Relaxed point defects in Si3N4 (P63/m)

Each is one defect in a periodic cell, named by the atoms that it adds and removes. Nearby atoms may have rearranged, and its site needn't be the most stable one. Unless it was free, the lattice is the bulk crystal's, which may come from another functional.

S in place of one N atom (N47SSi36, charge +1), loosely relaxed in r2SCAN:
84
Lattice="3.8028 -6.5866 5.8114 -7.6056 0 5.8114 -3.8028 -6.5866 -5.8114" pbc="T T T"
N -2.763 -8.759 -2.181
N -6.17 -6.398 -2.17
N -2.434 -4.597 -2.135
N -1.17 -10.9 -0.787
Si -3.566 -9.305 -0.751
N -8.907 -6.836 -0.766
N -5.115 -8.541 -0.712
N -1.454 -6.751 -0.73
Si -6.184 -5.444 -0.72
Si -1.59 -5.02 -0.688
N -4.803 -4.41 -0.714
N -1.362 -1.969 -0.735
Si -0.812 -10.14 0.726
N -2.603 -8.939 0.732
N -7.563 -8.792 0.728
N -0.038 -8.645 0.732
Si -5.98 -8.109 0.727
Si -8.931 -7.743 0.724
Si -1.391 -7.604 0.741
N -6.168 -6.386 0.731
Si -4.003 -3.902 0.734
N -3.787 -2.193 0.713
Si -2.194 -1.521 0.723
N -2.412 -4.579 0.754
Si -2.469 -12.051 2.197
N -3.846 -11.01 2.174
N -1.172 -10.899 2.239
Si -3.578 -9.312 2.206
N -5.127 -8.547 2.171
N -8.913 -6.826 2.214
N -1.468 -6.745 2.207
Si -6.187 -5.442 2.181
Si 1.395 -5.422 2.173
Si -1.583 -5.015 2.203
N -7.572 -4.392 2.192
N -4.807 -4.408 2.18
N 0.019 -4.376 2.184
Si -7.385 -2.669 2.179
Si 0.242 -2.658 2.168
N -1.347 -1.967 2.173
Si -9.101 -5.121 2.34
N -6.255 -11.245 3.576
Si -7.826 -10.495 3.627
Si -0.227 -10.48 3.636
N -2.786 -8.765 3.64
N -0.005 -8.77 3.614
Si -5.984 -8.108 3.632
Si 1.595 -8.117 3.625
Si -1.391 -7.736 3.635
N -6.173 -6.385 3.638
N 1.414 -6.393 3.613
N -2.423 -4.596 3.644
Si -4.004 -3.913 3.631
N -6.571 -2.171 3.624
N -3.76 -2.211 3.614
Si -2.171 -1.533 3.635
Si -5.144 -1.192 3.603
N -7.573 -8.79 3.662
Si -8.958 -7.759 3.656
Si -5.298 -11.724 4.916
N -3.771 -10.985 5.068
Si -3.585 -9.263 5.092
N -5.181 -8.588 5.095
N -1.411 -6.8 5.083
Si 1.333 -5.461 5.061
Si -6.212 -5.422 5.082
Si -1.617 -5.082 5.08
N -7.595 -4.378 5.09
N -4.826 -4.391 5.076
N -0.032 -4.414 5.089
Si -7.373 -2.657 5.083
S -6.571 -11.446 6.533
N -2.776 -8.773 6.537
Si -6.007 -8.093 6.537
Si -1.37 -7.758 6.524
N -6.178 -6.369 6.533
N 1.417 -6.38 6.534
N -2.454 -4.645 6.515
Si -4.015 -3.911 6.529
N -6.554 -2.148 6.531
Si -1.627 -5.105 7.94
N -5.184 -8.585 7.98
N -1.39 -6.816 7.973
N -4.82 -4.395 7.981

S in place of one N atom (N47SSi36, charge -3), loosely relaxed in r2SCAN:
84
Lattice="3.8028 -6.5866 5.8114 -7.6056 0 5.8114 -3.8028 -6.5866 -5.8114" pbc="T T T"
S -3.531 -6.255 -4.9
N -2.775 -8.715 -2.204
N -6.146 -6.391 -2.202
N -2.458 -4.648 -2.233
N -8.79 -6.864 -0.794
Si -6.166 -5.419 -0.751
Si -1.616 -5.072 -0.809
N -1.08 -10.854 -0.68
Si -3.576 -9.224 -0.744
N -5.179 -8.551 -0.737
N -1.401 -6.789 -0.743
N -4.778 -4.389 -0.716
N -1.354 -1.958 -0.718
N -7.593 -8.79 0.721
N -2.814 -8.705 0.72
N -0.011 -8.739 0.735
Si -6.025 -8.094 0.723
Si -9.005 -7.694 0.728
Si -1.376 -7.73 0.708
N -6.161 -6.366 0.707
N -2.411 -4.62 0.714
Si -3.997 -3.912 0.734
N -3.787 -2.187 0.723
Si -2.196 -1.481 0.729
Si -0.091 -10.557 0.89
Si -9.445 -5.008 1.772
N -7.671 -4.345 2.122
Si -2.447 -11.973 2.193
Si -5.424 -11.66 2.243
N -3.852 -10.96 2.18
Si -3.586 -9.251 2.178
N -5.175 -8.543 2.178
N -8.774 -6.778 2.184
N -1.401 -6.776 2.171
Si -6.324 -5.409 2.16
Si 1.414 -5.417 2.198
Si -1.575 -5.059 2.167
N -4.841 -4.42 2.174
N 0.017 -4.393 2.2
Si -7.404 -2.67 2.171
Si 0.239 -2.675 2.162
N -1.378 -2.022 2.163
N -1.207 -10.792 2.268
Si -0.189 -10.475 3.617
N -2.802 -8.687 3.628
Si -6.002 -8.095 3.637
Si 1.61 -8.073 3.646
Si -8.929 -7.709 3.59
Si -1.372 -7.718 3.624
N -6.175 -6.365 3.632
N -2.424 -4.636 3.633
Si -4.014 -3.944 3.62
N -6.57 -2.179 3.629
N -3.772 -2.242 3.575
Si -2.197 -1.53 3.612
Si -5.139 -1.19 3.616
N -6.219 -11.254 3.734
Si -7.786 -10.502 3.719
N -7.57 -8.79 3.651
N 0.019 -8.741 3.654
N 1.426 -6.345 3.667
N -3.699 -10.955 4.981
Si -3.571 -9.256 5.078
N -5.162 -8.544 5.1
N -1.403 -6.773 5.084
Si -6.225 -5.426 5.084
Si 1.393 -5.366 5.115
Si -1.59 -5.052 5.104
N -7.615 -4.4 5.056
N -4.806 -4.423 5.089
N -0.013 -4.35 5.082
Si -7.374 -2.693 5.082
Si -5.28 -11.736 5.248
N -2.774 -8.729 6.533
Si -1.362 -7.727 6.533
N -6.179 -6.36 6.547
N 1.264 -6.351 6.546
N -6.484 -2.345 6.525
Si -6.032 -8.106 6.551
N -2.44 -4.634 6.564
Si -4.016 -3.894 6.56
N -5.146 -8.464 8.004
N -1.402 -6.799 7.994
N -4.784 -4.415 8.034

S in place of one N atom (N47SSi36, charge -2, atomic moments summing to 0.4 μB), loosely relaxed in r2SCAN:
84
Lattice="3.8028 -6.5866 5.8114 -7.6056 0 5.8114 -3.8028 -6.5866 -5.8114" pbc="T T T"
S -3.531 -6.08 -4.72
N -2.444 -4.621 -2.273
N -2.772 -8.717 -2.204
N -6.153 -6.378 -2.204
Si -1.602 -5.061 -0.813
N -1.134 -10.875 -0.74
Si -3.578 -9.228 -0.746
N -5.171 -8.546 -0.749
N -8.853 -6.831 -0.747
N -1.391 -6.785 -0.748
Si -6.18 -5.421 -0.746
N -4.783 -4.395 -0.732
N -1.345 -1.938 -0.719
N -7.56 -8.816 0.706
N -0.01 -8.763 0.728
N -2.811 -8.705 0.714
Si -5.994 -8.101 0.717
Si -8.933 -7.75 0.723
Si -1.379 -7.726 0.713
N -6.149 -6.375 0.707
N -2.411 -4.615 0.692
Si -3.997 -3.907 0.719
N -3.791 -2.186 0.721
Si -2.206 -1.485 0.724
Si -0.244 -10.55 0.777
Si -9.298 -5.154 1.918
Si -2.454 -11.973 2.186
Si -5.42 -11.663 2.248
N -3.853 -10.958 2.186
Si -3.573 -9.255 2.179
N -5.168 -8.55 2.176
N -8.733 -6.843 2.19
N -1.395 -6.773 2.171
Si -6.264 -5.426 2.165
Si 1.4 -5.42 2.18
Si -1.578 -5.052 2.157
N -7.63 -4.38 2.164
N -4.824 -4.412 2.168
N 0.016 -4.38 2.181
Si -7.395 -2.685 2.177
Si 0.234 -2.661 2.162
N -1.382 -2.01 2.159
N -1.246 -10.731 2.253
Si -0.21 -10.459 3.607
N -2.801 -8.683 3.633
Si -5.99 -8.106 3.635
Si 1.612 -8.08 3.637
Si -8.919 -7.748 3.616
Si -1.372 -7.715 3.629
N -6.16 -6.378 3.631
N 1.411 -6.357 3.64
N -2.427 -4.628 3.624
Si -4.011 -3.924 3.62
N -6.572 -2.173 3.631
N -3.782 -2.215 3.599
Si -2.199 -1.518 3.61
Si -5.153 -1.163 3.634
N -6.235 -11.26 3.736
Si -7.797 -10.514 3.683
N -7.561 -8.809 3.657
N 0.021 -8.739 3.656
N -3.718 -10.947 5.021
Si -3.568 -9.243 5.081
N -5.16 -8.55 5.099
N -1.402 -6.774 5.089
Si -6.221 -5.431 5.077
Si 1.346 -5.391 5.086
Si -1.602 -5.056 5.099
N -7.606 -4.39 5.059
N -4.809 -4.419 5.083
N -0.03 -4.353 5.073
Si -7.37 -2.678 5.083
Si -5.318 -11.672 5.272
N -2.773 -8.739 6.542
Si -6.028 -8.113 6.541
Si -1.367 -7.728 6.542
N -6.19 -6.371 6.537
N 1.284 -6.352 6.533
Si -4.003 -3.922 6.547
N -6.502 -2.267 6.527
N -2.436 -4.649 6.567
N -5.161 -8.518 7.994
N -1.401 -6.795 8.002
N -4.794 -4.419 8.01

S in place of one N atom (N47SSi36, charge +1), relaxed in HSE06:
84
Lattice="3.8028 -6.5866 5.8114 -7.6056 0 5.8114 -3.8028 -6.5866 -5.8114" pbc="T T T"
N -2.785 -8.782 -2.166
N -6.234 -6.413 -2.167
N -2.409 -4.564 -2.207
N -1.024 -11.131 -0.751
N -1.517 -6.733 -0.751
Si -3.637 -9.285 -0.743
N -5.203 -8.575 -0.731
N -8.993 -6.816 -0.731
Si -6.213 -5.463 -0.724
Si -1.599 -5.001 -0.742
N -4.814 -4.434 -0.735
N -1.365 -1.962 -0.735
Si -0.225 -10.873 0.727
N -7.606 -8.789 0.738
S 0 -8.787 0.736
N -2.89 -8.745 0.725
Si -6.018 -8.123 0.732
Si -8.977 -7.748 0.732
Si -1.692 -7.552 0.727
N -6.182 -6.4 0.732
N -2.425 -4.583 0.724
Si -4.025 -3.912 0.72
N -3.803 -2.203 0.71
Si -2.212 -1.543 0.721
Si -2.478 -12.073 2.193
Si -5.414 -11.668 2.178
N -1.022 -11.132 2.204
N -3.822 -10.998 2.179
Si -3.628 -9.29 2.195
N -5.197 -8.571 2.199
N -8.999 -6.813 2.199
N -1.52 -6.734 2.205
Si -6.209 -5.452 2.177
Si 1.381 -5.397 2.195
Si -9.162 -5.095 2.194
Si -1.605 -5.003 2.194
N -7.586 -4.408 2.178
N -4.817 -4.424 2.176
N -0.002 -4.377 2.179
Si -7.328 -2.707 2.195
Si 0.214 -2.662 2.178
N -1.372 -1.971 2.177
N -6.219 -11.206 3.644
Si -7.808 -10.513 3.647
Si -0.216 -10.511 3.623
N -2.741 -8.817 3.605
N -0.001 -8.79 3.615
Si -6.013 -8.103 3.646
Si 1.598 -8.116 3.623
Si -8.997 -7.752 3.646
Si -1.382 -7.742 3.624
N -6.205 -6.381 3.644
N 1.348 -6.401 3.605
N -2.431 -4.579 3.646
Si -4.02 -3.903 3.628
N -6.546 -2.204 3.646
N -3.803 -2.203 3.605
Si -2.222 -1.541 3.628
Si -5.167 -1.165 3.629
N -7.606 -8.79 3.676
Si -5.359 -11.691 5.069
N -3.785 -10.999 5.087
Si -3.526 -9.3 5.069
N -5.067 -8.504 5.06
N -1.429 -6.8 5.078
Si 1.32 -5.482 5.07
Si -6.216 -5.392 5.067
Si -1.618 -5.074 5.088
N -7.604 -4.376 5.087
N -4.818 -4.391 5.08
N -0.022 -4.408 5.087
Si -7.381 -2.66 5.088
N -6.2 -11.315 6.536
N -2.751 -8.793 6.535
Si -5.689 -7.941 6.537
Si -1.37 -7.743 6.534
N 1.374 -6.408 6.534
N -6.122 -6.307 6.535
N -2.446 -4.631 6.543
Si -4.02 -3.911 6.543
N -6.584 -2.165 6.543
N -5.066 -8.501 8.014
N -1.419 -6.802 7.989
N -4.818 -4.398 8.011

S in place of one N atom (N47SSi36, atomic moments summing to 0.5 μB), relaxed in HSE06:
84
Lattice="3.8028 -6.5866 5.8114 -7.6056 0 5.8114 -3.8028 -6.5866 -5.8114" pbc="T T T"
N -2.781 -8.8 -2.156
N -6.205 -6.418 -2.168
N -2.387 -4.51 -2.22
Si -1.401 -7.745 -2.12
N -1.603 -6.699 -0.756
Si -1.574 -4.978 -0.765
N -1.001 -11.117 -0.744
Si -3.629 -9.327 -0.735
N -5.192 -8.589 -0.733
N -8.99 -6.817 -0.729
Si -6.198 -5.465 -0.724
N -4.792 -4.443 -0.734
N -1.354 -1.973 -0.737
Si -0.194 -10.72 0.726
N -7.593 -8.788 0.732
N -2.886 -8.819 0.727
S -0.135 -8.665 0.735
Si -6 -8.127 0.734
Si -8.965 -7.744 0.745
Si -2.441 -7.139 0.725
N -6.187 -6.404 0.732
N -2.378 -4.54 0.725
Si -4.005 -3.918 0.72
N -3.794 -2.207 0.714
Si -2.199 -1.551 0.72
Si -2.436 -12.076 2.187
Si -5.406 -11.683 2.181
N -0.997 -11.121 2.196
N -3.809 -11.033 2.184
Si -3.625 -9.33 2.19
N -5.193 -8.59 2.204
N -9.006 -6.813 2.215
N -1.609 -6.704 2.21
Si -6.196 -5.456 2.18
Si 1.412 -5.419 2.184
Si -9.161 -5.088 2.186
Si -1.575 -4.985 2.215
N -7.573 -4.413 2.18
N -4.794 -4.433 2.178
N 0.031 -4.386 2.182
Si -7.337 -2.705 2.188
Si 0.235 -2.67 2.184
N -1.357 -1.982 2.177
N -6.213 -11.21 3.642
Si -0.209 -10.495 3.615
N -2.748 -8.838 3.601
N -0.007 -8.776 3.634
Si 1.599 -8.129 3.616
Si -1.404 -7.742 3.579
N -6.186 -6.387 3.645
N 1.38 -6.409 3.605
Si -4.004 -3.896 3.63
N -6.543 -2.203 3.641
N -3.796 -2.195 3.602
Si -2.207 -1.547 3.629
Si -5.165 -1.165 3.627
Si -7.802 -10.504 3.65
N -7.607 -8.782 3.659
Si -6.011 -8.115 3.651
N -2.403 -4.531 3.662
Si -5.356 -11.688 5.074
N -3.773 -11.007 5.084
Si -3.535 -9.301 5.068
N -5.082 -8.532 5.065
N -1.445 -6.815 5.062
Si 1.364 -5.488 5.072
Si -6.189 -5.411 5.078
Si -1.607 -5.09 5.09
N -7.572 -4.381 5.082
N -4.801 -4.389 5.078
N -0.006 -4.445 5.085
Si -7.367 -2.664 5.087
N -6.19 -11.299 6.532
N -2.744 -8.808 6.532
Si -5.802 -8.019 6.537
Si -1.369 -7.755 6.519
N 1.393 -6.42 6.534
N -6.075 -6.323 6.534
N -2.43 -4.635 6.545
Si -4.003 -3.911 6.544
N -6.571 -2.168 6.545
N -5.078 -8.524 8.008
N -1.422 -6.815 7.98
N -4.801 -4.397 8.008

P in place of one Si atom (N48PSi35, charge -1), loosely relaxed in r2SCAN:
84
Lattice="3.8028 -6.5866 5.8114 -7.6056 0 5.8114 -3.8028 -6.5866 -5.8114" pbc="T T T"
N -2.786 -8.762 -2.176
N -6.269 -6.392 -2.163
N -2.389 -4.579 -2.201
N -4.791 -4.433 -0.776
N -0.973 -11.19 -0.682
Si -3.595 -9.234 -0.714
N -5.192 -8.547 -0.73
N -9.005 -6.785 -0.724
N -1.459 -6.765 -0.737
Si -6.205 -5.427 -0.728
Si -1.59 -5.056 -0.733
N -1.381 -1.942 -0.733
P -0.149 -11.867 0.725
N -7.608 -8.769 0.731
N -2.813 -8.722 0.726
N 0.003 -8.673 0.73
Si -6.017 -8.097 0.733
Si -1.339 -7.757 0.727
Si -8.993 -7.733 0.734
N -6.185 -6.371 0.728
N -2.417 -4.577 0.718
Si -4.01 -3.91 0.693
N -3.816 -2.195 0.716
Si -2.228 -1.517 0.718
N -0.968 -11.194 2.137
Si -2.489 -12.038 2.192
Si -5.404 -11.636 2.189
N -3.814 -10.95 2.192
Si -3.596 -9.229 2.169
N -5.193 -8.548 2.189
N -8.999 -6.786 2.19
N -1.47 -6.766 2.187
Si -6.201 -5.425 2.181
Si 1.388 -5.421 2.177
Si -9.136 -5.052 2.19
Si -1.598 -5.058 2.175
N -7.568 -4.369 2.171
N -4.803 -4.411 2.164
N -0.004 -4.379 2.177
Si 0.206 -2.667 2.18
Si -7.397 -2.643 2.177
N -1.377 -1.942 2.174
Si -0.19 -10.516 3.542
N -2.778 -8.766 3.625
N -0.02 -8.798 3.626
Si 1.57 -8.116 3.605
Si -1.383 -7.731 3.612
N -6.191 -6.369 3.635
N 1.326 -6.398 3.611
N -2.427 -4.583 3.634
Si -4.015 -3.899 3.627
N -6.586 -2.161 3.638
N -3.812 -2.188 3.615
Si -2.225 -1.517 3.631
Si -5.186 -1.143 3.633
N -6.202 -11.184 3.656
Si -7.801 -10.506 3.726
N -7.615 -8.786 3.651
Si -6.023 -8.104 3.656
Si -8.987 -7.735 3.653
Si -5.335 -11.638 5.083
N -3.768 -10.955 5.101
Si -3.592 -9.231 5.084
N -5.164 -8.537 5.087
N -1.426 -6.778 5.077
Si 1.309 -5.456 5.064
Si -6.209 -5.415 5.094
Si -1.607 -5.052 5.084
N -7.601 -4.377 5.079
N -4.815 -4.379 5.087
N -0.017 -4.365 5.079
Si -7.403 -2.66 5.087
N -6.176 -11.196 6.541
N -2.775 -8.748 6.537
Si -6.08 -8.105 6.538
Si -1.381 -7.724 6.532
N 1.262 -6.391 6.536
N -6.112 -6.328 6.537
N -2.435 -4.602 6.547
N -6.577 -2.187 6.541
Si -4.025 -3.899 6.569
N -5.165 -8.535 7.988
N -1.421 -6.776 7.993
N -4.809 -4.398 8.05

P in place of one Si atom (N48PSi35, charge -3), loosely relaxed in r2SCAN:
84
Lattice="3.8028 -6.5866 5.8114 -7.6056 0 5.8114 -3.8028 -6.5866 -5.8114" pbc="T T T"
N -2.783 -8.757 -2.172
N -6.246 -6.407 -2.17
N -2.43 -4.581 -2.155
N -0.992 -11.155 -0.765
Si -3.595 -9.237 -0.71
N -5.189 -8.551 -0.726
N -8.799 -6.836 -0.738
N -1.463 -6.763 -0.726
Si -6.246 -5.42 -0.739
Si -1.61 -5.051 -0.719
N -4.816 -4.43 -0.688
N -1.377 -1.94 -0.719
N -7.58 -8.794 0.748
N -2.823 -8.708 0.724
N 0.007 -8.653 0.723
Si -5.999 -8.09 0.744
Si -1.34 -7.767 0.735
Si -8.943 -7.732 0.73
N -6.196 -6.371 0.742
N -2.418 -4.582 0.745
Si -4.018 -3.916 0.73
N -3.813 -2.198 0.745
Si -2.231 -1.489 0.729
N -3.84 -10.971 2.141
Si -2.417 -11.975 2.2
Si -5.4 -11.641 2.166
Si -3.57 -9.273 2.178
N -5.17 -8.534 2.194
N -8.998 -6.78 2.193
N -1.467 -6.773 2.197
Si -6.227 -5.425 2.19
Si 1.389 -5.419 2.182
Si -1.592 -5.067 2.184
Si -9.192 -5.028 2.211
N -7.585 -4.366 2.219
N -4.812 -4.427 2.191
N -0.003 -4.374 2.181
Si 0.216 -2.658 2.18
Si -7.402 -2.646 2.192
N -1.368 -1.948 2.172
N -1.18 -10.93 2.322
N -6.195 -11.115 3.57
Si -0.263 -10.503 3.587
N -7.617 -8.772 3.634
N -2.813 -8.733 3.647
Si 1.56 -8.104 3.625
Si -1.394 -7.746 3.627
N -6.203 -6.37 3.648
N 1.326 -6.384 3.619
N -2.426 -4.607 3.638
Si -4.008 -3.917 3.629
N -6.575 -2.153 3.65
N -3.787 -2.221 3.596
Si -2.214 -1.509 3.631
Si -5.145 -1.158 3.635
Si -7.803 -10.496 3.668
N -0.016 -8.775 3.688
Si -6.015 -8.11 3.659
Si -8.985 -7.723 3.653
Si -5.48 -11.715 5.075
N -3.823 -10.982 5.056
Si -3.617 -9.275 5.085
N -5.165 -8.52 5.1
N -1.435 -6.788 5.087
Si -6.222 -5.413 5.101
Si 1.33 -5.431 5.091
Si -1.601 -5.068 5.083
N -7.611 -4.37 5.101
N -4.823 -4.382 5.078
N -0.024 -4.364 5.067
Si -7.396 -2.648 5.095
P -7.463 -12.153 5.993
N -2.786 -8.769 6.543
Si -6.079 -8.109 6.545
Si -1.388 -7.74 6.538
N 1.251 -6.38 6.544
N -6.112 -6.325 6.543
N -2.45 -4.635 6.521
Si -4.019 -3.911 6.55
N -6.554 -2.178 6.543
N -6.116 -11.144 6.583
N -5.161 -8.512 8.008
N -1.44 -6.793 7.994
N -4.826 -4.384 8.004

P in place of one Si atom (N48PSi35, charge -2, atomic moments summing to 0.5 μB), loosely relaxed in r2SCAN:
84
Lattice="3.8028 -6.5866 5.8114 -7.6056 0 5.8114 -3.8028 -6.5866 -5.8114" pbc="T T T"
N -2.797 -8.729 -2.188
N -6.281 -6.393 -2.17
N -2.382 -4.578 -2.179
N -1.094 -11.067 -0.801
N -4.799 -4.437 -0.756
Si -3.582 -9.257 -0.726
N -5.182 -8.545 -0.74
N -9.008 -6.784 -0.726
N -1.443 -6.772 -0.735
Si -6.217 -5.43 -0.732
Si -1.581 -5.062 -0.725
N -1.378 -1.94 -0.736
N -7.595 -8.779 0.701
N -2.817 -8.72 0.72
Si -6.009 -8.101 0.721
Si -1.334 -7.768 0.726
Si -8.969 -7.734 0.735
N -6.182 -6.375 0.724
N -2.415 -4.584 0.721
Si -4.009 -3.914 0.699
N -3.815 -2.198 0.714
Si -2.232 -1.501 0.71
N 0.013 -8.667 0.754
P 0.01 -12.087 1.051
Si -2.494 -12.029 2.175
Si -5.419 -11.638 2.187
N -0.985 -11.185 2.186
N -3.828 -10.953 2.186
Si -3.595 -9.236 2.161
N -5.187 -8.546 2.18
N -8.896 -6.804 2.197
N -1.477 -6.771 2.187
Si -6.205 -5.432 2.182
Si 1.398 -5.418 2.171
Si -9.141 -5.08 2.202
Si -1.592 -5.062 2.177
N -7.563 -4.376 2.198
N -4.802 -4.414 2.162
N -0.001 -4.374 2.174
Si -7.397 -2.656 2.178
Si 0.209 -2.658 2.176
N -1.385 -1.951 2.164
N -6.225 -11.19 3.642
Si -0.19 -10.524 3.572
N -7.602 -8.79 3.633
N -2.777 -8.777 3.62
N -0.019 -8.806 3.64
Si -6.024 -8.112 3.649
Si 1.568 -8.111 3.599
Si -1.381 -7.74 3.611
N -6.174 -6.374 3.636
N 1.303 -6.407 3.594
N -2.431 -4.59 3.627
Si -4.012 -3.898 3.617
N -6.583 -2.163 3.636
N -3.812 -2.187 3.605
Si -2.222 -1.515 3.625
Si -5.188 -1.141 3.632
Si -7.848 -10.513 3.711
Si -8.965 -7.747 3.651
Si 1.351 -5.415 5.044
Si -5.371 -11.63 5.081
N -3.781 -10.963 5.092
Si -3.595 -9.243 5.08
N -5.159 -8.536 5.083
N -1.445 -6.79 5.075
Si -6.204 -5.416 5.089
Si -1.611 -5.061 5.08
N -7.596 -4.375 5.088
N -4.815 -4.378 5.065
N -0.042 -4.377 5.075
Si -7.399 -2.655 5.087
N -2.775 -8.763 6.535
Si -6.075 -8.104 6.537
Si -1.384 -7.732 6.529
N 1.258 -6.385 6.526
N -6.106 -6.33 6.527
N -2.44 -4.616 6.537
Si -4.021 -3.906 6.542
N -6.569 -2.176 6.539
N -6.136 -11.207 6.56
N -5.156 -8.534 7.987
N -1.429 -6.781 7.987
N -4.811 -4.39 7.992

P in place of one Si atom (N48PSi35, atomic moments summing to 0.6 μB), loosely relaxed in r2SCAN:
84
Lattice="3.8028 -6.5866 5.8114 -7.6056 0 5.8114 -3.8028 -6.5866 -5.8114" pbc="T T T"
N -2.782 -8.758 -2.178
N -6.209 -6.377 -2.161
N -2.402 -4.605 -2.131
Si -3.983 -3.911 -2.084
N -0.946 -11.039 -0.864
Si -3.592 -9.258 -0.727
N -5.177 -8.558 -0.725
N -9.048 -6.773 -0.723
N -1.388 -6.804 -0.716
Si -6.239 -5.425 -0.708
Si -1.569 -5.075 -0.699
N -4.834 -4.404 -0.66
N -1.371 -1.971 -0.721
P -0.356 -10.533 0.727
N -0.031 -8.866 0.728
N -7.61 -8.773 0.711
N -2.802 -8.747 0.728
Si -6.015 -8.103 0.725
Si -1.394 -7.759 0.731
Si -8.996 -7.732 0.726
N -6.213 -6.382 0.738
N -2.42 -4.623 0.747
N -3.793 -2.188 0.745
Si -2.199 -1.504 0.732
Si -4.006 -3.908 0.765
Si -2.379 -12.005 2.198
Si -5.359 -11.647 2.161
N -3.768 -10.974 2.176
Si -3.591 -9.256 2.184
N -5.175 -8.555 2.177
N -9.044 -6.774 2.176
N -1.39 -6.808 2.183
Si -6.243 -5.427 2.184
Si 1.393 -5.442 2.166
Si -1.576 -5.077 2.189
Si -9.245 -5.047 2.19
N -7.637 -4.39 2.167
N -4.833 -4.409 2.199
N 0.012 -4.395 2.181
Si -7.404 -2.675 2.181
Si 0.212 -2.675 2.182
N -1.373 -1.967 2.187
N -0.943 -11.044 2.32
Si -7.782 -10.493 3.542
N -6.195 -11.172 3.593
N -7.607 -8.773 3.595
N -2.788 -8.759 3.642
Si -6.017 -8.104 3.623
Si 1.593 -8.105 3.639
Si -8.99 -7.736 3.627
Si -1.376 -7.749 3.643
N -6.204 -6.382 3.631
N 1.418 -6.384 3.621
N -2.416 -4.616 3.633
Si -4.007 -3.915 3.634
N -6.592 -2.174 3.63
N -3.808 -2.193 3.642
Si -2.214 -1.514 3.638
Si -5.19 -1.146 3.635
N 0.006 -8.782 3.662
Si -5.442 -11.631 5.081
N -3.833 -10.976 5.113
Si -3.601 -9.261 5.091
N -5.196 -8.572 5.081
N -1.4 -6.791 5.09
Si -6.217 -5.444 5.086
Si 1.423 -5.42 5.069
Si -1.566 -5.065 5.081
N -7.588 -4.394 5.1
N -4.81 -4.43 5.075
N 0.028 -4.391 5.08
Si -7.393 -2.675 5.088
N -6.354 -11.176 6.542
N -2.791 -8.753 6.542
Si -6.029 -8.144 6.537
Si -1.379 -7.742 6.543
N -6.22 -6.416 6.531
N 1.46 -6.357 6.54
N -2.399 -4.597 6.525
Si -3.996 -3.909 6.504
N -6.588 -2.175 6.54
N -4.81 -4.423 7.926
N -5.197 -8.579 7.991
N -1.402 -6.787 7.99
